Relaxed point defects in Al2AsSb (R3m)

Each is one defect in a periodic cell, named by the atoms that it adds and removes. Nearby atoms may have rearranged, and its site needn't be the most stable one. Unless it was free, the lattice is the bulk crystal's, which may come from another functional.

One As vacancy (Al24As11Sb12, charge -3), loosely relaxed in r2SCAN+rVV10:
47
Lattice="-8.3581 2.4128 -6.8419 -2.0895 -8.4447 -6.8419 -10.4476 1.2064 6.8419" pbc="T T T"
Al -10.457 -6.042 -12.191
Al -10.412 -3.766 -10.816
Sb -10.445 -3.653 -8.039
Sb -14.609 -3.626 -7.883
Sb -6.278 -3.623 -7.869
Sb -3.928 -7.42 -7.659
Sb -8.393 0.312 -7.659
Al -10.386 -1.245 -6.969
Al -12.492 -4.857 -6.922
Al -4.208 -4.913 -6.909
Al -16.718 -4.782 -6.857
Al -8.401 -4.848 -6.917
Al -6.362 -1.184 -6.91
As -10.492 -1.284 -4.486
As -12.627 2.414 -4.486
As -12.521 -4.882 -4.423
As -16.623 -4.839 -4.383
As -8.384 -4.841 -4.419
As -4.183 -4.812 -4.443
As -14.622 -1.203 -4.43
As -6.259 -1.219 -4.445
As -18.771 -1.12 -4.382
Al -10.368 1.253 -4.031
Al -6.374 1.308 -3.977
Al -6.257 -6.035 -3.72
Al -12.535 -2.46 -3.692
Al -16.718 -2.414 -3.689
Al -8.356 -2.402 -3.721
Al -4.199 -2.425 -3.726
Al -14.668 1.234 -3.692
Al -14.576 -6.06 -3.539
Al -10.446 -6.031 -3.511
Sb -10.428 1.22 -1.219
Sb -6.297 1.228 -1.2
Sb -4.158 -2.398 -1.054
Sb -12.542 -2.433 -1.017
Sb -8.359 -2.396 -1.042
Sb -14.647 1.214 -1.016
Sb -10.624 -6.136 -0.786
Al -6.249 -3.606 -0.064
Al -12.496 0.025 -0.097
Al -8.364 0.055 -0.083
Al -4.183 0.077 -0.128
Al -10.415 -3.643 -0.014
As -12.521 0.01 2.403
As -8.401 0.043 2.416
Al -10.448 -1.148 3.3

One As vacancy (Al24As11Sb12, charge +1), loosely relaxed in r2SCAN+rVV10:
47
Lattice="-8.3581 2.4128 -6.8419 -2.0895 -8.4447 -6.8419 -10.4476 1.2064 6.8419" pbc="T T T"
Al -10.461 -3.205 -10.443
Sb -10.492 -3.678 -7.879
Sb -14.671 -3.622 -7.872
Sb -4.117 -7.287 -7.789
Sb -6.311 -3.632 -7.839
Sb -8.371 0.101 -7.777
Al -12.597 -4.874 -6.89
Al -16.758 -4.835 -6.873
Al -10.439 -1.224 -6.937
Al -8.394 -4.838 -6.837
Al -8.599 2.3 -6.245
As -4.238 -4.79 -4.471
As -6.257 -1.283 -4.465
As -10.44 -1.204 -4.482
As -12.537 2.418 -4.48
As -8.414 -4.856 -4.367
As -16.614 -4.823 -4.402
As -12.509 -4.82 -4.419
As -14.632 -1.211 -4.434
As -18.756 -1.126 -4.402
Al -10.3 1.299 -3.996
Al -6.298 -6.05 -3.686
Al -12.53 -2.395 -3.698
Al -8.388 -2.425 -3.683
Al -4.136 -2.399 -3.721
Al -14.612 1.201 -3.701
Al -14.525 -6.063 -3.628
Al -16.709 -2.409 -3.642
Al -5.857 0.953 -3.562
Al -10.504 -6.063 -3.532
Sb -10.388 1.243 -1.233
Sb -4.177 -2.414 -1.068
Sb -12.534 -2.393 -1.043
Sb -8.381 -2.447 -1.03
Sb -14.608 1.204 -1.046
Sb -6.346 1.203 -1.021
Sb -10.658 -6.148 -0.757
Al -14.628 -3.617 -0.089
Al -6.268 -3.618 -0.055
Al -16.717 0.014 -0.084
Al -12.463 0.044 -0.132
Al -4.194 0.014 -0.094
Al -10.475 -3.643 -0.028
Al -8.437 -0.027 -0.044
As -12.493 0.024 2.362
As -8.345 0.02 2.426
Al -10.426 -1.107 3.223

One As vacancy (Al24As11Sb12, charge -1), relaxed in r2SCAN+rVV10:
47
Lattice="-8.3581 2.4128 -6.8419 -2.0895 -8.4447 -6.8419 -10.4476 1.2064 6.8419" pbc="T T T"
Al -10.386 -5.993 -12.306
Al -10.513 -3.718 -10.806
Sb -10.472 -3.616 -8.04
Sb -6.331 -3.652 -7.885
Sb -14.676 -3.615 -7.893
Sb -3.898 -7.352 -7.663
Sb -8.306 0.317 -7.664
Al -10.363 -1.2 -6.973
Al -8.463 -4.886 -6.93
Al -12.536 -4.799 -6.916
Al -16.748 -4.851 -6.826
As -4.228 -4.772 -4.458
As -6.243 -1.274 -4.457
As -10.434 -1.225 -4.493
As -12.544 2.435 -4.487
As -16.663 -4.859 -4.373
As -8.431 -4.864 -4.425
As -12.532 -4.821 -4.426
As -14.624 -1.203 -4.429
As -18.805 -1.144 -4.373
Al -6.385 1.198 -3.962
Al -10.372 1.248 -3.893
Al -6.286 -6.01 -3.728
Al -16.742 -2.429 -3.701
Al -12.525 -2.403 -3.693
Al -8.348 -2.434 -3.729
Al -4.164 -2.405 -3.717
Al -14.613 1.215 -3.693
Al -10.507 -6.065 -3.579
Al -14.568 -6.043 -3.55
Sb -6.278 1.181 -1.2
Sb -10.366 1.255 -1.163
Sb -8.381 -2.457 -1.052
Sb -4.145 -2.396 -1.053
Sb -12.547 -2.391 -1.025
Sb -14.615 1.187 -1.025
Sb -10.652 -6.154 -0.783
Al -14.677 -3.646 -0.076
Al -6.257 -3.611 -0.055
Al -16.765 -0.026 -0.076
Al -12.464 0.045 -0.076
Al -8.337 -0.011 -0.074
Al -4.142 0.063 -0.124
Al -10.485 -3.636 0.017
As -12.492 0.028 2.414
As -8.354 0.004 2.416
Al -10.429 -1.149 3.292

One As vacancy (Al24As11Sb12, charge -2, atomic moments summing to 0.4 μB), loosely relaxed in r2SCAN+rVV10:
47
Lattice="-8.3581 2.4128 -6.8419 -2.0895 -8.4447 -6.8419 -10.4476 1.2064 6.8419" pbc="T T T"
Al -10.422 -6.017 -12.265
Al -10.466 -3.743 -10.815
Sb -10.464 -3.636 -8.042
Sb -14.644 -3.619 -7.887
Sb -6.311 -3.64 -7.876
Sb -3.911 -7.381 -7.655
Sb -8.348 0.306 -7.659
Al -10.375 -1.226 -6.97
Al -8.437 -4.869 -6.924
Al -4.223 -4.878 -6.91
Al -12.516 -4.831 -6.921
Al -6.336 -1.213 -6.911
Al -16.725 -4.824 -6.834
As -10.462 -1.255 -4.49
As -12.587 2.426 -4.489
As -16.643 -4.85 -4.373
As -12.527 -4.852 -4.426
As -8.41 -4.856 -4.421
As -4.208 -4.79 -4.448
As -6.253 -1.25 -4.45
As -14.624 -1.204 -4.427
As -18.791 -1.13 -4.375
Al -10.358 1.259 -3.972
Al -6.385 1.251 -3.976
Al -6.273 -6.023 -3.722
Al -16.731 -2.421 -3.694
Al -12.527 -2.43 -3.694
Al -8.354 -2.421 -3.724
Al -4.181 -2.413 -3.719
Al -14.638 1.225 -3.693
Al -14.569 -6.052 -3.543
Al -10.479 -6.05 -3.545
Sb -10.397 1.235 -1.197
Sb -6.288 1.204 -1.202
Sb -4.15 -2.397 -1.052
Sb -12.552 -2.41 -1.022
Sb -8.368 -2.428 -1.046
Sb -14.632 1.198 -1.02
Sb -10.621 -6.132 -0.781
Al -6.25 -3.608 -0.057
Al -12.477 0.036 -0.088
Al -8.349 0.022 -0.08
Al -4.161 0.071 -0.127
Al -10.454 -3.625 0.005
As -12.505 0.019 2.408
As -8.377 0.022 2.415
Al -10.437 -1.147 3.296

One Sb vacancy (Al24As12Sb11, charge +3), relaxed in r2SCAN+rVV10:
47
Lattice="-8.3581 2.4128 -6.8419 -2.0895 -8.4447 -6.8419 -10.4476 1.2064 6.8419" pbc="T T T"
As -10.418 -6.015 -11.174
Al -10.497 -3.591 -10.493
Sb -4.128 -7.166 -7.874
Sb -10.473 -3.59 -7.85
Sb -6.304 -3.638 -7.856
Sb -14.705 -3.534 -7.895
Sb -8.269 0.005 -7.874
Al -8.404 -4.852 -6.898
Al -12.591 -4.794 -6.903
Al -10.418 -1.173 -6.866
Al -4.219 -4.79 -6.816
Al -6.256 -1.259 -6.814
Al -14.56 -1.169 -6.808
Al -16.406 -5.03 -6.707
Al -8.637 2.25 -6.701
As -12.575 -4.804 -4.42
As -8.362 -4.826 -4.417
As -4.214 -4.821 -4.385
As -14.612 -1.198 -4.378
As -10.437 -1.179 -4.415
As -6.281 -1.239 -4.383
As -12.507 2.408 -4.414
As -16.737 -4.824 -4.343
As -18.814 -1.226 -4.345
Al -10.463 -6.04 -4.201
Al -14.615 -6.076 -3.678
Al -6.279 -6.064 -3.71
Al -16.682 -2.393 -3.66
Al -12.499 -2.382 -3.706
Al -8.391 -2.405 -3.709
Al -4.194 -2.422 -3.655
Al -14.58 1.224 -3.706
Al -6.268 1.15 -3.65
Al -10.444 1.207 -3.638
Sb -8.32 -2.52 -1.052
Sb -12.586 -2.438 -1.053
Sb -14.671 1.174 -1.053
Sb -4.143 -2.391 -1.015
Sb -10.431 1.214 -0.995
Sb -6.253 1.168 -1.008
Al -8.355 -0.061 -0.06
Al -12.522 0.007 -0.035
Al -4.133 0.009 -0.023
Al -10.467 -3.248 0.133
As -12.564 -0.017 2.419
As -8.357 -0.043 2.423
Al -10.478 -1.176 3.164

One Sb vacancy (Al24As12Sb11, charge -3), loosely relaxed in r2SCAN+rVV10:
47
Lattice="-8.3581 2.4128 -6.8419 -2.0895 -8.4447 -6.8419 -10.4476 1.2064 6.8419" pbc="T T T"
As -10.432 -6.023 -11.331
Al -10.468 -3.692 -10.473
Sb -3.75 -7.315 -7.795
Sb -14.884 -3.681 -7.831
Sb -6.374 -3.681 -7.819
Sb -10.513 -3.479 -7.809
Sb -8.205 0.41 -7.796
Al -17.212 -4.8 -6.901
Al -12.661 -4.736 -6.875
Al -10.29 -1.014 -6.872
Al -8.511 -4.911 -6.848
As -16.772 -4.866 -4.417
As -8.489 -4.901 -4.375
As -12.59 -4.811 -4.435
As -4.227 -4.849 -4.405
As -18.866 -1.237 -4.417
As -14.671 -1.234 -4.394
As -10.451 -1.17 -4.399
As -6.312 -1.235 -4.406
As -12.509 2.393 -4.4
Al -6.339 -6.036 -3.658
Al -16.8 -2.464 -3.655
Al -8.397 -2.471 -3.66
Al -4.198 -2.424 -3.677
Al -14.663 -5.994 -3.591
Al -12.556 -2.414 -3.649
Al -14.637 1.19 -3.648
Al -6.343 1.225 -3.631
Al -10.354 1.261 -3.62
Al -10.601 -6.123 -3.43
Sb -8.539 -2.611 -0.991
Sb -12.541 -2.386 -0.977
Sb -4.178 -2.411 -0.994
Sb -6.187 1.084 -0.966
Sb -14.604 1.19 -0.975
Sb -10.379 1.248 -0.954
Al -11.172 -6.459 -0.902
Al -10.675 -4.069 -0.061
Al -14.664 -3.664 -0.065
Al -16.772 -0.013 -0.065
Al -6.322 -3.652 -0.027
Al -8.346 -0.156 -0.036
Al -12.497 0.023 0.009
Al -3.938 0.046 -0.032
As -8.37 -0.057 2.404
As -12.541 -0.001 2.472
Al -10.433 -1.257 3.248

One Sb vacancy (Al24As12Sb11, charge +1), loosely relaxed in r2SCAN+rVV10:
47
Lattice="-8.3581 2.4128 -6.8419 -2.0895 -8.4447 -6.8419 -10.4476 1.2064 6.8419" pbc="T T T"
As -10.391 -6 -11.264
Al -10.465 -3.618 -10.465
Sb -3.951 -7.239 -7.86
Sb -8.246 0.199 -7.858
Sb -6.33 -3.656 -7.815
Sb -14.86 -3.583 -7.825
Sb -10.519 -3.519 -7.815
Al -8.47 -4.892 -6.911
Al -12.665 -4.775 -6.896
Al -17.16 -4.611 -6.858
Al -14.591 -1.185 -6.811
Al -10.361 -1.075 -6.845
As -16.778 -4.808 -4.402
As -12.582 -4.793 -4.411
As -8.378 -4.838 -4.416
As -4.201 -4.837 -4.403
As -18.82 -1.269 -4.406
As -10.432 -1.176 -4.392
As -6.289 -1.221 -4.403
As -12.506 2.412 -4.394
As -14.629 -1.208 -4.346
Al -10.482 -6.052 -4.133
Al -14.649 -6.051 -3.694
Al -6.277 -6.044 -3.656
Al -8.372 -2.415 -3.655
Al -4.196 -2.423 -3.682
Al -10.399 1.236 -3.689
Al -16.735 -2.423 -3.617
Al -12.512 -2.38 -3.623
Al -14.588 1.211 -3.624
Al -6.277 1.189 -3.624
Sb -8.447 -2.639 -0.982
Sb -12.445 -2.496 -0.965
Sb -4.152 -2.396 -1.017
Sb -6.226 1.091 -0.973
Sb -10.388 1.243 -1.023
Sb -14.653 1.318 -0.966
Al -8.385 -0.142 -0.056
Al -12.505 0.017 -0.053
Al -12.036 -6.946 -0.036
Al -10.481 -4.129 -0.019
Al -14.637 -3.608 -0.033
Al -16.716 -0.017 -0.032
Al -4.026 0.012 -0.006
As -8.354 -0.054 2.429
As -12.554 -0.01 2.406
Al -10.475 -1.217 3.149

One Sb vacancy (Al24As12Sb11, charge -1), loosely relaxed in r2SCAN+rVV10:
47
Lattice="-8.3581 2.4128 -6.8419 -2.0895 -8.4447 -6.8419 -10.4476 1.2064 6.8419" pbc="T T T"
As -10.427 -5.941 -11.278
Al -10.44 -3.582 -10.414
Sb -4.091 -7.174 -7.904
Sb -6.405 -3.664 -7.874
Sb -14.719 -3.734 -7.819
Sb -8.227 0.418 -7.78
Sb -10.476 -3.471 -7.749
Al -17.287 -4.617 -7.497
Al -8.482 -4.949 -6.853
Al -14.643 -1.292 -6.881
Al -10.312 -0.996 -6.83
Al -12.519 -4.807 -6.714
As -16.866 -4.77 -4.741
As -8.331 -4.898 -4.374
As -4.157 -4.812 -4.426
As -14.618 -1.31 -4.417
As -18.848 -1.163 -4.355
As -10.413 -1.181 -4.372
As -6.299 -1.23 -4.424
As -12.518 2.387 -4.409
As -12.39 -4.926 -4.225
Al -14.682 -5.946 -3.768
Al -16.785 -2.466 -3.719
Al -4.176 -2.392 -3.694
Al -14.595 1.089 -3.677
Al -6.274 1.229 -3.737
Al -10.399 1.25 -3.67
Al -6.202 -6.044 -3.648
Al -12.5 -2.461 -3.635
Al -8.357 -2.477 -3.625
Al -10.163 -6.285 -3.273
Sb -8.558 -2.739 -0.951
Sb -12.525 -2.378 -0.972
Sb -4.176 -2.429 -1.017
Sb -6.258 1.072 -1.049
Sb -14.636 1.213 -1.027
Sb -10.346 1.26 -0.99
Al -14.689 -3.543 -0.058
Al -8.378 -0.218 -0.062
Al -16.769 -0.005 -0.077
Al -12.061 -6.571 -0.047
Al -10.761 -4.132 0.049
Al -4.084 0.002 -0.028
Al -12.491 0.071 -0.032
As -8.302 -0.09 2.412
As -12.533 0.044 2.427
Al -10.425 -1.155 3.232

One Sb vacancy (Al24As12Sb11, charge +2, atomic moments summing to 0.3 μB), relaxed in r2SCAN+rVV10:
47
Lattice="-8.3581 2.4128 -6.8419 -2.0895 -8.4447 -6.8419 -10.4476 1.2064 6.8419" pbc="T T T"
As -10.402 -6.008 -11.22
Al -10.485 -3.615 -10.468
Sb -4.04 -7.216 -7.865
Sb -14.761 -3.568 -7.865
Sb -8.268 0.101 -7.865
Sb -6.334 -3.658 -7.835
Sb -10.5 -3.547 -7.823
Al -8.448 -4.876 -6.897
Al -12.618 -4.791 -6.889
Al -4.226 -4.818 -6.851
Al -6.28 -1.252 -6.85
Al -10.395 -1.112 -6.857
Al -16.735 -4.877 -6.778
Al -20.699 -4.719 -6.83
Al -14.586 -1.181 -6.823
As -16.756 -4.826 -4.352
As -12.577 -4.801 -4.41
As -8.371 -4.833 -4.409
As -4.206 -4.835 -4.398
As -18.825 -1.242 -4.352
As -14.63 -1.208 -4.377
As -10.438 -1.178 -4.407
As -6.287 -1.227 -4.398
As -12.507 2.405 -4.407
Al -10.473 -6.047 -4.128
Al -14.63 -6.064 -3.679
Al -6.276 -6.057 -3.687
Al -12.514 -2.378 -3.679
Al -8.382 -2.407 -3.686
Al -4.199 -2.426 -3.679
Al -14.585 1.209 -3.676
Al -10.418 1.223 -3.681
Al -16.714 -2.413 -3.637
Al -6.281 1.17 -3.625
Sb -8.382 -2.549 -1.021
Sb -12.568 -2.433 -1.024
Sb -4.157 -2.401 -1.027
Sb -6.228 1.127 -0.98
Sb -14.656 1.193 -1.02
Sb -10.401 1.233 -1.022
Al -8.365 -0.082 -0.045
Al -12.493 0.023 -0.035
Al -4.069 -0.003 -0.015
Al -10.503 -3.599 0.065
As -12.559 -0.013 2.414
As -8.357 -0.046 2.434
Al -10.477 -1.194 3.162

One Sb vacancy (Al24As12Sb11, charge -2, atomic moments summing to 0.4 μB), relaxed in r2SCAN+rVV10:
47
Lattice="-8.3581 2.4128 -6.8419 -2.0895 -8.4447 -6.8419 -10.4476 1.2064 6.8419" pbc="T T T"
As -10.342 -5.961 -11.423
Al -10.44 -3.642 -10.491
Sb -3.844 -7.277 -7.831
Sb -14.865 -3.7 -7.814
Sb -6.407 -3.703 -7.826
Sb -10.515 -3.506 -7.813
Sb -8.229 0.353 -7.798
Al -17.24 -4.823 -7.013
Al -6.326 -1.246 -6.91
Al -10.315 -1.042 -6.878
Al -8.531 -4.934 -6.815
Al -12.634 -4.767 -6.828
As -16.768 -4.844 -4.485
As -12.534 -4.828 -4.356
As -4.204 -4.837 -4.414
As -18.847 -1.202 -4.417
As -14.666 -1.246 -4.412
As -10.434 -1.17 -4.409
As -6.296 -1.231 -4.417
As -12.499 2.397 -4.416
As -8.456 -4.895 -4.321
Al -16.797 -2.46 -3.669
Al -4.181 -2.411 -3.693
Al -14.613 1.165 -3.659
Al -6.293 1.225 -3.67
Al -10.323 1.278 -3.722
Al -14.66 -5.989 -3.638
Al -6.294 -6.04 -3.644
Al -12.547 -2.398 -3.649
Al -8.379 -2.449 -3.636
Al -10.523 -6.135 -3.323
Sb -8.564 -2.618 -0.965
Sb -12.566 -2.359 -0.986
Sb -4.186 -2.427 -1.011
Sb -6.208 1.086 -0.987
Sb -14.612 1.155 -0.996
Sb -10.343 1.266 -1.024
Al -11.449 -6.555 -0.497
Al -10.736 -4.054 -0.062
Al -14.68 -3.631 -0.063
Al -6.334 -3.661 -0.041
Al -8.358 -0.142 -0.017
Al -3.979 0.021 -0.044
Al -12.466 0.054 -0.023
As -12.522 0.016 2.44
As -8.35 -0.035 2.454
Al -10.43 -1.229 3.242

One Al vacancy (Al23As12Sb12, charge -3), relaxed in r2SCAN+rVV10:
47
Lattice="-8.3581 2.4128 -6.8419 -2.0895 -8.4447 -6.8419 -10.4476 1.2064 6.8419" pbc="T T T"
As -10.481 -6.056 -11.251
Al -10.427 -3.645 -10.483
Sb -4.156 -7.26 -7.858
Sb -14.639 -3.644 -7.877
Sb -6.256 -3.617 -7.867
Sb -8.363 0.027 -7.858
Sb -10.453 -3.66 -7.814
Al -16.84 -4.734 -6.889
Al -10.43 -1.221 -6.851
Al -12.584 -4.82 -6.756
Al -8.32 -4.809 -6.764
As -8.402 -4.857 -4.357
As -16.741 -4.825 -4.41
As -4.138 -4.831 -4.405
As -18.813 -1.235 -4.409
As -14.609 -1.201 -4.413
As -10.453 -1.249 -4.391
As -6.249 -1.176 -4.406
As -12.573 2.423 -4.392
As -12.471 -4.91 -4.344
Al -14.59 -5.962 -3.714
Al -6.304 -5.951 -3.713
Al -12.575 -2.531 -3.715
Al -8.302 -2.492 -3.713
Al -16.699 -2.408 -3.69
Al -4.149 -2.399 -3.681
Al -14.744 1.227 -3.716
Al -10.489 1.178 -3.662
Al -6.277 1.229 -3.643
Sb -10.452 -6.04 -1.328
Sb -12.489 -2.43 -1.022
Sb -8.382 -2.42 -1.035
Sb -4.176 -2.415 -1.004
Sb -10.427 1.212 -0.993
Sb -6.303 1.214 -0.974
Sb -14.615 1.25 -1.024
Al -12.409 -7.167 -0.044
Al -10.427 -3.779 -0.047
Al -14.594 -3.622 -0.035
Al -6.291 -3.637 -0.035
Al -16.701 0.023 -0.037
Al -12.539 -0.004 -0.03
Al -4.179 0.017 -0.009
Al -8.371 -0.052 0.085
As -12.516 0.009 2.439
As -8.394 0.093 2.497
Al -10.365 -1.215 3.128

One interstitial As atom (Al24As13Sb12, charge +1), relaxed in r2SCAN+rVV10:
49
Lattice="-8.3581 2.4128 -6.8419 -2.0895 -8.4447 -6.8419 -10.4476 1.2064 6.8419" pbc="T T T"
As -9.838 -5.759 -11.338
Al -10.235 -3.44 -10.505
As -11.946 -5.804 -10.146
Sb -14.544 -3.648 -7.865
Sb -10.363 -3.63 -7.856
Sb -6.194 -3.609 -7.874
Sb -8.348 0.014 -7.852
Sb -4.147 -7.266 -7.791
Al -16.646 -4.813 -6.87
Al -8.266 -4.793 -6.854
Al -10.438 -1.221 -6.918
Al -12.465 -4.813 -6.818
As -10.504 -1.448 -4.47
As -12.493 -4.896 -4.375
As -4.09 -4.853 -4.426
As -16.554 -4.821 -4.418
As -8.256 -4.835 -4.407
As -14.619 -1.234 -4.442
As -6.247 -1.211 -4.424
As -18.666 -1.06 -4.432
Al -11.157 0.797 -3.91
Al -6.167 -6.096 -3.668
Al -10.35 -6 -3.676
Al -12.599 -2.522 -3.681
Al -16.671 -2.413 -3.685
Al -8.292 -2.431 -3.667
Al -4.16 -2.435 -3.739
Al -14.895 1.158 -3.703
Al -14.55 -6.077 -3.636
Al -6.006 1.16 -3.647
Sb -4.147 -2.417 -1.079
Sb -14.673 1.244 -1.064
Sb -10.363 -6.003 -1.025
Sb -12.487 -2.415 -1.041
Sb -8.296 -2.425 -1.036
Sb -10.358 1.22 -1.04
Sb -6.224 1.254 -1.034
Al -6.212 -3.64 -0.058
Al -12.593 0.013 -0.133
Al -8.267 -0.025 -0.066
Al -4.199 -0.03 -0.056
Al -12.449 -7.224 -0.042
Al -14.566 -3.617 -0.03
Al -10.39 -3.586 -0.032
Al -16.706 0.001 -0.03
As -12.553 0.016 2.347
As -4.579 -0.031 2.368
As -8.469 0.072 2.378
Al -10.482 -1.119 3.154

One interstitial As atom (Al24As13Sb12, charge +3), relaxed in r2SCAN+rVV10:
49
Lattice="-8.3581 2.4128 -6.8419 -2.0895 -8.4447 -6.8419 -10.4476 1.2064 6.8419" pbc="T T T"
As -10.52 -5.996 -11.197
Al -10.473 -3.582 -10.475
Sb -4.335 -7.168 -7.901
Sb -6.292 -3.781 -7.903
Sb -14.504 -3.543 -7.911
Sb -8.404 -0.02 -7.857
Sb -10.408 -3.579 -7.828
Al -16.53 -4.713 -6.877
Al -2.32 -8.308 -6.816
Al -8.403 -4.887 -6.835
Al -12.487 -4.787 -6.809
Al -6.273 -1.46 -6.824
Al -14.585 -1.173 -6.811
Al -10.509 -1.223 -6.714
As -16.707 -4.814 -4.425
As -12.541 -4.801 -4.367
As -8.375 -4.841 -4.391
As -4.188 -4.824 -4.391
As -6.284 -1.271 -4.36
As -14.62 -1.209 -4.369
As -12.567 2.422 -4.389
As -18.811 -1.19 -4.316
As -10.452 -1.196 -4.302
Al -14.616 -6.012 -3.701
Al -10.464 -6.043 -3.726
Al -6.275 -6.026 -3.709
Al -16.704 -2.404 -3.701
Al -14.653 1.214 -3.732
Al -6.297 1.196 -3.721
Al -8.383 -2.455 -3.644
Al -12.535 -2.399 -3.635
Al -4.173 -2.441 -3.636
Al -10.505 1.223 -3.638
Sb -6.331 1.178 -1.057
Sb -10.467 -5.944 -1.023
Sb -8.335 -2.456 -0.997
Sb -12.529 -2.39 -0.982
Sb -4.144 -2.382 -0.988
Sb -14.579 1.154 -1.03
Sb -10.477 1.266 -0.992
Al -14.594 -3.592 0.029
Al -8.417 -0.027 -0.029
Al -4.263 0.007 0.01
Al -10.437 -3.521 0.109
Al -12.457 -0.012 0.109
As -16.753 2.412 0.236
As -8.372 0.003 2.434
As -12.539 0.002 2.527
Al -10.424 -1.179 3.145

One interstitial As atom (Al24As13Sb12, charge -1), relaxed in r2SCAN+rVV10:
49
Lattice="-8.3581 2.4128 -6.8419 -2.0895 -8.4447 -6.8419 -10.4476 1.2064 6.8419" pbc="T T T"
As -10.427 -6.042 -11.196
Al -10.33 -3.642 -10.467
Sb -4.151 -7.207 -7.853
Sb -14.614 -3.559 -7.889
Sb -6.228 -3.635 -7.94
Sb -10.368 -3.65 -7.788
Sb -8.333 0.002 -7.82
Al -16.693 -4.791 -6.915
Al -12.535 -4.777 -6.87
Al -8.293 -4.879 -6.766
Al -10.409 -1.223 -6.838
Al -8.378 2.41 -6.795
As -7.373 -3.987 -4.625
As -8.703 -6.067 -4.545
As -16.669 -4.712 -4.465
As -14.522 -1.095 -4.452
As -12.659 -4.768 -4.41
As -4 -4.846 -4.381
As -18.738 -1.241 -4.398
As -10.429 -1.183 -4.381
As -6.109 -1.028 -4.432
As -12.424 2.452 -4.41
Al -14.683 -5.997 -3.667
Al -6.192 -5.966 -3.69
Al -4.119 -2.403 -3.687
Al -16.563 -2.314 -3.72
Al -14.574 1.326 -3.683
Al -6.158 1.327 -3.717
Al -12.512 -2.363 -3.648
Al -8.245 -2.055 -3.55
Al -10.408 1.213 -3.644
Al -10.817 -6.155 -3.527
Sb -6.211 1.214 -1.082
Sb -12.518 -2.369 -0.999
Sb -4.107 -2.394 -1.033
Sb -14.595 1.231 -1.029
Sb -10.409 1.241 -0.984
Sb -10.493 -6.011 -0.929
Sb -8.342 -2.33 -0.934
Al -6.212 -3.562 -0.059
Al -14.59 -3.588 0.004
Al -10.438 -3.578 -0.005
Al -16.673 -0.028 -0.045
Al -12.502 0.047 -0.008
Al -4.14 0.018 -0.025
Al -8.306 0.09 0.058
As -12.511 0.03 2.444
As -8.464 -0.112 2.502
Al -10.499 -1.292 3.203

One interstitial As atom (Al24As13Sb12, charge -3), relaxed in r2SCAN+rVV10:
49
Lattice="-8.3581 2.4128 -6.8419 -2.0895 -8.4447 -6.8419 -10.4476 1.2064 6.8419" pbc="T T T"
As -10.475 -6.053 -11.185
Al -10.19 -3.702 -10.408
Sb -14.62 -3.602 -7.934
Sb -4.21 -7.134 -7.805
Sb -8.297 -0.073 -7.811
Sb -8.341 -7.091 -7.744
Sb -10.301 -3.682 -7.736
Al -16.727 -4.862 -6.97
Al -12.524 -4.791 -6.886
Al -10.45 -1.219 -6.864
Al -8.454 2.36 -6.792
Al -4.379 -4.677 -6.719
Al -6.245 -1.436 -6.741
Al -8.203 -4.744 -6.532
As -6.375 -3.707 -5.191
As -16.704 -4.742 -4.526
As -18.724 -1.236 -4.529
As -14.46 -1.108 -4.544
As -12.693 -4.83 -4.42
As -10.36 -1.255 -4.398
As -12.532 2.511 -4.398
As -3.811 -4.942 -4.266
As -6.185 -0.858 -4.28
As -8.809 -5.091 -4.128
Al -16.539 -2.307 -3.979
Al -6.296 -5.801 -3.779
Al -8.169 -2.574 -3.789
Al -4.237 -2.459 -3.787
Al -14.734 -6.02 -3.654
Al -12.482 -2.408 -3.679
Al -10.467 1.192 -3.665
Al -14.596 1.257 -3.683
Al -10.803 -6.231 -3.586
Al -6.21 1.448 -3.577
Sb -16.747 -2.423 -1.439
Sb -8.348 -2.414 -1.099
Sb -4.126 -2.381 -1.103
Sb -10.563 -6.098 -0.951
Sb -12.64 -2.412 -1.011
Sb -14.675 1.129 -1.017
Sb -10.437 1.215 -1.008
Al -10.493 -3.606 -0.131
Al -6.211 -3.579 -0.134
Al -12.52 0.014 -0.023
Al -8.327 -0.007 -0.045
Al -4.186 0.008 -0.023
As -8.441 -0.128 2.422
As -12.55 -0.005 2.435
Al -10.493 -1.303 3.183

One interstitial As atom (Al24As13Sb12, charge +2, atomic moments summing to 0.5 μB), loosely relaxed in r2SCAN+rVV10:
49
Lattice="-8.3581 2.4128 -6.8419 -2.0895 -8.4447 -6.8419 -10.4476 1.2064 6.8419" pbc="T T T"
As -10.54 -5.987 -11.187
Al -10.481 -3.592 -10.455
Sb -4.302 -7.182 -7.887
Sb -6.288 -3.742 -7.889
Sb -14.497 -3.539 -7.883
Sb -10.409 -3.612 -7.81
Sb -8.49 -0.063 -7.842
Al -16.531 -4.719 -6.873
Al -2.289 -8.315 -6.791
Al -8.378 -4.906 -6.848
Al -12.49 -4.809 -6.807
Al -4.167 -4.808 -6.802
Al -6.261 -1.421 -6.814
Al -14.6 -1.165 -6.806
Al -10.573 -1.259 -6.7
As -16.691 -4.801 -4.428
As -12.541 -4.81 -4.365
As -8.367 -4.846 -4.398
As -4.19 -4.818 -4.373
As -6.289 -1.286 -4.364
As -14.622 -1.205 -4.364
As -12.57 2.433 -4.394
As -18.818 -1.2 -4.31
As -10.462 -1.2 -4.286
Al -6.302 1.2 -3.886
Al -14.626 -6.007 -3.686
Al -10.455 -6.033 -3.703
Al -6.272 -6.021 -3.678
Al -16.701 -2.411 -3.685
Al -14.635 1.213 -3.695
Al -8.379 -2.457 -3.638
Al -12.544 -2.408 -3.62
Al -4.187 -2.432 -3.619
Al -10.508 1.23 -3.627
Sb -6.32 1.185 -1.138
Sb -10.428 -5.881 -1.025
Sb -12.554 -2.413 -0.969
Sb -8.343 -2.437 -0.983
Sb -4.172 -2.363 -0.971
Sb -14.494 1.151 -1.02
Sb -10.456 1.244 -0.976
Al -8.363 -0.002 -0.012
Al -4.267 0.039 -0.002
As -16.775 2.406 -0.05
Al -10.445 -3.5 0.116
Al -12.432 -0.041 0.114
As -12.547 0.001 2.53
As -8.368 0 2.466
Al -10.441 -1.191 3.176
